Relaxed surfaces of CaNi3Sr (P-3m1)

Miller indices refer to the conventional cell with roughly a = 4.0 Å, c = 16.7 Å. A slab's termination, or an adsorbate's site, needn't be the most stable one. Unless it was free, the lattice is the bulk crystal's, which may come from another functional.

A (0001) slab (2 Ca, 6 Ni and 2 Sr atoms), relaxed in RPBE:
10
Lattice="4.019 0 0 -2.0095 3.4805 0 0 0 28.3051" pbc="T T F"
Sr 2.009 1.16 7.596
Ni 0 2.32 9.639
Ni 0 0 10.076
Ni 2.009 1.16 10.476
Ca 0 2.32 12.384
Ca 2.009 1.16 15.921
Ni 0 2.32 17.829
Ni 0 0 18.229
Ni 2.009 1.16 18.666
Sr 0 2.32 20.709

A (0001) slab with H added as an adsorbate (6 Ca, 1 H, 18 Ni and 6 Sr atoms), relaxed in RPBE with the first 15 atoms held:
31
Lattice="0 6.9611 0 -6.0285 3.4805 0 0 0 28.3051" pbc="T T F"
Sr -2.009 1.16 6.346
Sr -4.019 4.641 6.346
Sr 0 4.641 6.346
Ni -4.019 2.32 8.389
Ni 0 2.32 8.389
Ni -2.009 5.801 8.389
Ni 0 0 8.826
Ni -2.009 3.481 8.826
Ni -4.019 6.961 8.826
Ni -2.009 1.16 9.226
Ni -4.019 4.641 9.226
Ni 0 4.641 9.226
Ca -4.019 2.32 11.134
Ca 0 2.32 11.134
Ca -2.009 5.801 11.134
Ca -2.008 1.183 14.699
Ca -4.021 4.664 14.699
Ca 0 4.667 14.7
Ni -4.005 2.338 16.626
Ni 0 2.363 16.626
Ni -2.024 5.819 16.626
Ni 0 0.026 16.826
Ni -2.009 3.507 17.074
Ni -4.019 6.987 17.074
Ni -1.993 1.177 17.434
Ni -4.035 4.658 17.434
Ni 0 4.686 17.434
Sr 0 2.241 19.522
Sr -4.112 2.401 19.522
Sr -1.917 5.882 19.522
H 0 0.027 20.637

A (0001) slab with H added as an adsorbate (6 Ca, 1 H, 18 Ni and 6 Sr atoms), relaxed in RPBE with the first 15 atoms held:
31
Lattice="0 6.9611 0 -6.0285 3.4805 0 0 0 28.3051" pbc="T T F"
Sr -2.009 1.16 6.346
Sr -4.019 4.641 6.346
Sr 0 4.641 6.346
Ni -4.019 2.32 8.389
Ni 0 2.32 8.389
Ni -2.009 5.801 8.389
Ni 0 0 8.826
Ni -2.009 3.481 8.826
Ni -4.019 6.961 8.826
Ni -2.009 1.16 9.226
Ni -4.019 4.641 9.226
Ni 0 4.641 9.226
Ca -4.019 2.32 11.134
Ca 0 2.32 11.134
Ca -2.009 5.801 11.134
Ca -4.019 4.641 14.679
Ca 0 4.641 14.679
Ca -2.009 1.16 14.753
Ni -4.008 2.314 16.596
Ni -0.011 2.314 16.596
Ni -2.009 5.814 16.596
Ni -6.022 3.477 16.919
Ni -2.009 3.488 16.919
Ni -4.025 6.958 16.919
Ni -4.019 4.641 17.423
Ni 0 4.641 17.423
Ni -2.009 1.16 17.657
H -2.009 1.16 19.347
Sr -4.074 2.352 19.489
Sr -2.009 5.737 19.489
Sr -5.973 5.833 19.489

A (0001) slab with CO added as an adsorbate (1 C, 6 Ca, 18 Ni, 1 O and 6 Sr atoms), relaxed in RPBE with the first 15 atoms held:
32
Lattice="0 6.9611 0 -6.0285 3.4805 0 0 0 28.3051" pbc="T T F"
Sr -2.009 1.16 6.346
Sr -4.019 4.641 6.346
Sr 0 4.641 6.346
Ni -4.019 2.32 8.389
Ni 0 2.32 8.389
Ni -2.009 5.801 8.389
Ni 0 0 8.826
Ni -2.009 3.481 8.826
Ni -4.019 6.961 8.826
Ni -2.009 1.16 9.226
Ni -4.019 4.641 9.226
Ni 0 4.641 9.226
Ca -4.019 2.32 11.134
Ca 0 2.32 11.134
Ca -2.009 5.801 11.134
Ca -2.009 1.16 14.701
Ca -4.02 4.64 14.701
Ca 0 4.641 14.701
Ni -4.02 2.321 16.613
Ni 0 2.319 16.613
Ni -2.008 5.802 16.613
Ni 0 0 16.973
Ni -2.009 3.481 17.009
Ni -4.019 6.961 17.009
Ni -2.011 1.161 17.45
Ni -4.017 4.642 17.45
Ni 0 4.638 17.45
Sr -4.053 2.34 19.498
Sr 0 2.281 19.498
Sr -1.975 5.821 19.498
C 0 0 21.505
O 0 0 22.681

A (0001) slab with CO added as an adsorbate (1 C, 6 Ca, 18 Ni, 1 O and 6 Sr atoms), relaxed in RPBE with the first 15 atoms held:
32
Lattice="0 6.9611 0 -6.0285 3.4805 0 0 0 28.3051" pbc="T T F"
Sr -2.009 1.16 6.346
Sr -4.019 4.641 6.346
Sr 0 4.641 6.346
Ni -4.019 2.32 8.389
Ni 0 2.32 8.389
Ni -2.009 5.801 8.389
Ni 0 0 8.826
Ni -2.009 3.481 8.826
Ni -4.019 6.961 8.826
Ni -2.009 1.16 9.226
Ni -4.019 4.641 9.226
Ni 0 4.641 9.226
Ca -4.019 2.32 11.134
Ca 0 2.32 11.134
Ca -2.009 5.801 11.134
Ca -2.009 1.165 14.692
Ca -4.021 4.649 14.7
Ca -6.026 8.13 14.7
Ni -4.014 2.332 16.605
Ni -0.005 2.332 16.605
Ni -2.009 5.801 16.606
Ni -6.027 3.488 16.961
Ni -2.009 3.489 17.038
Ni -4.02 6.968 16.961
Ni -2.009 1.164 17.434
Ni -4.024 4.653 17.462
Ni -6.024 8.133 17.462
Sr -4.027 2.33 19.509
Sr -6.021 5.81 19.509
Sr -2.009 5.853 19.511
C -2.009 7.994 21.039
O -2.009 2.214 21.382

A (0001) slab with CO added as an adsorbate (1 C, 6 Ca, 18 Ni, 1 O and 6 Sr atoms), relaxed in RPBE with the first 15 atoms held:
32
Lattice="0 6.9611 0 -6.0285 3.4805 0 0 0 28.3051" pbc="T T F"
Sr -2.009 1.16 6.346
Sr -4.019 4.641 6.346
Sr 0 4.641 6.346
Ni -4.019 2.32 8.389
Ni 0 2.32 8.389
Ni -2.009 5.801 8.389
Ni 0 0 8.826
Ni -2.009 3.481 8.826
Ni -4.019 6.961 8.826
Ni -2.009 1.16 9.226
Ni -4.019 4.641 9.226
Ni 0 4.641 9.226
Ca -4.019 2.32 11.134
Ca 0 2.32 11.134
Ca -2.009 5.801 11.134
Ca -2.008 1.161 14.696
Ca -4.02 4.641 14.696
Ca 0 4.639 14.696
Ni -4.019 2.32 16.612
Ni 0 2.32 16.579
Ni -2.009 5.801 16.612
Ni 0 0.002 17.013
Ni -2.008 3.479 17.013
Ni -4.021 6.96 17.013
Ni -4.015 4.638 17.441
Ni 0 4.645 17.441
Ni -2.013 8.119 17.441
Sr -4.019 2.32 19.497
Sr 0 2.32 19.462
Sr -2.009 5.801 19.497
C 0 2.32 22.288
O 0 2.32 23.443
